Relaxed surfaces of Eu2Pd6Si (R-3m)

Miller indices refer to the conventional cell with roughly a = 5.9 Å, c = 16.4 Å. A slab's termination, or an adsorbate's site, needn't be the most stable one. Unless it was free, the lattice is the bulk crystal's, which may come from another functional.

A (0001) slab (4 Eu, 12 Pd and 2 Si atoms, net moment 27.4 μB), relaxed in r2SCAN:
18
Lattice="5.8506 0 0 -2.9253 5.0668 0 0 0 24.2393" pbc="T T F"
Pd 0 1.739 7.75
Pd -1.419 4.197 7.75
Pd 1.419 4.197 7.75
Eu 2.925 1.689 8.316
Si 0 0 9.334
Eu 0 3.378 10.413
Pd 1.479 0.854 11.011
Pd 4.371 0.854 11.011
Pd 2.925 3.359 11.011
Pd 2.925 0.019 13.229
Pd 1.479 2.524 13.229
Pd 4.371 2.524 13.229
Eu 0 0 13.826
Si 0 3.378 14.905
Eu 2.925 1.689 15.923
Pd 0 1.639 16.489
Pd -1.506 4.247 16.489
Pd 1.506 4.247 16.489

A (10-11) slab (6 Eu, 18 Pd and 3 Si atoms, net moment 40.9 μB), relaxed in r2SCAN:
27
Lattice="5.8506 0 0 -2.9253 5.7593 0 0 0 27.7576" pbc="T T F"
Eu 0 4.15 7.619
Pd 1.493 1.289 7.741
Pd 4.357 1.289 7.741
Pd 2.925 3.583 8.155
Si 0 0.026 9.032
Pd 0 2.107 10.204
Eu 2.925 1.502 10.321
Pd -1.408 4.481 10.351
Pd 1.408 4.481 10.351
Pd 1.44 2.807 12.57
Pd 4.41 2.807 12.57
Eu 2.925 5.718 12.59
Pd 0 5.166 12.74
Si 2.925 1.486 13.879
Pd 2.925 3.565 15.018
Pd 1.44 0.164 15.188
Pd 4.41 0.164 15.188
Eu 0 3.013 15.168
Eu 2.925 1.47 17.436
Pd -1.518 4.25 17.407
Pd 1.518 4.25 17.407
Pd 0 0.864 17.554
Si 0 2.945 18.725
Pd 0 5.148 19.603
Pd 1.493 1.683 20.017
Pd 4.357 1.683 20.017
Eu 2.925 4.581 20.138

A (20-25) slab (12 Eu, 36 Pd and 6 Si atoms, net moment 82.2 μB), relaxed in r2SCAN:
54
Lattice="5.8506 0 0 -2.9253 13.8774 0 0 0 28.8728" pbc="T T F"
Pd 1.47 0.679 7.874
Pd 4.38 0.679 7.874
Eu 0 11.86 8.73
Pd 2.925 11.531 9.438
Si 0 0.045 9.517
Pd -0.001 2.422 9.752
Pd -1.493 9.236 9.79
Pd 1.492 9.236 9.79
Eu 2.924 1.823 10.114
Eu 2.925 6.54 10.586
Pd -1.4 13.11 11.164
Pd 1.399 13.109 11.164
Pd 0 6.19 11.25
Si -0.001 8.53 11.444
Pd 1.435 3.908 11.629
Pd 4.412 3.909 11.628
Pd -0.001 10.853 11.882
Eu 2.925 10.337 12.17
Eu 0 1.26 12.694
Pd 2.925 0.735 13.101
Pd -1.518 7.746 13.108
Pd 1.517 7.746 13.109
Si 2.925 3.103 13.346
Pd 2.925 5.45 13.682
Pd 1.449 12.349 13.825
Pd -1.452 12.35 13.824
Eu 0 4.973 14.058
Eu 0 9.673 14.815
Pd 1.452 2.296 15.049
Pd 4.402 2.298 15.048
Pd 2.925 9.196 15.19
Si 2.925 11.544 15.527
Pd 0 0.034 15.772
Pd 1.518 6.901 15.765
Pd 4.334 6.9 15.763
Eu 0 13.387 16.179
Eu 2.926 4.309 16.703
Pd 0.001 3.793 16.991
Pd -1.435 10.739 17.244
Pd 1.438 10.737 17.245
Si 0.001 6.117 17.429
Pd 0 8.456 17.623
Pd 1.4 1.537 17.708
Pd 4.451 1.538 17.709
Eu 2.926 8.107 18.286
Eu 2.926 12.824 18.759
Pd 1.493 5.411 19.083
Pd 4.359 5.41 19.082
Pd 0.001 12.225 19.121
Si 2.925 0.724 19.356
Pd 2.925 3.115 19.434
Eu 0 2.786 20.143
Pd 1.456 0.09 20.999
Pd 4.396 0.09 20.999

A (10-17) slab (10 Eu, 30 Pd and 5 Si atoms, net moment 68.4 μB), relaxed in r2SCAN:
45
Lattice="5.8506 0 0 -2.9253 13.0418 0 0 0 27.7123" pbc="T T F"
Pd -1.45 12.985 7.928
Pd 1.449 12.984 7.928
Pd 0.001 2.342 8.834
Eu 2.927 2.024 9.382
Si 0 0.122 9.67
Eu -0.001 10.943 9.834
Pd 1.424 4.548 9.853
Pd 4.427 4.548 9.853
Pd 2.925 10.97 10.614
Pd 2.924 6.91 10.908
Pd 1.537 0.124 11.47
Pd 4.314 0.124 11.47
Eu -0.001 6.569 11.461
Si 2.926 4.668 11.67
Eu 0 2.656 11.936
Pd -1.494 9.093 11.968
Pd 1.491 9.094 11.966
Pd 2.926 2.398 12.511
Pd 0 11.43 13.115
Pd 1.448 4.669 13.554
Pd 4.403 4.67 13.554
Eu 2.925 11.159 13.669
Si 0 9.186 13.856
Eu 2.925 7.213 14.043
Pd 1.477 0.661 14.159
Pd 4.373 0.66 14.159
Pd 0 6.942 14.597
Pd 0 2.932 15.201
Pd -1.491 9.278 15.747
Pd 1.494 9.279 15.745
Eu 2.925 2.674 15.777
Si 0 0.662 16.042
Pd 1.389 5.206 16.242
Pd 4.462 5.206 16.242
Eu 0.001 11.804 16.251
Pd 2.926 11.462 16.804
Pd 2.926 7.402 17.098
Pd 1.501 0.783 17.859
Pd 4.349 0.782 17.859
Eu 0.001 7.429 17.879
Si 2.925 5.208 18.043
Eu -0.001 3.306 18.33
Pd 2.924 2.988 18.878
Pd 1.45 5.387 19.785
Pd 4.402 5.388 19.785
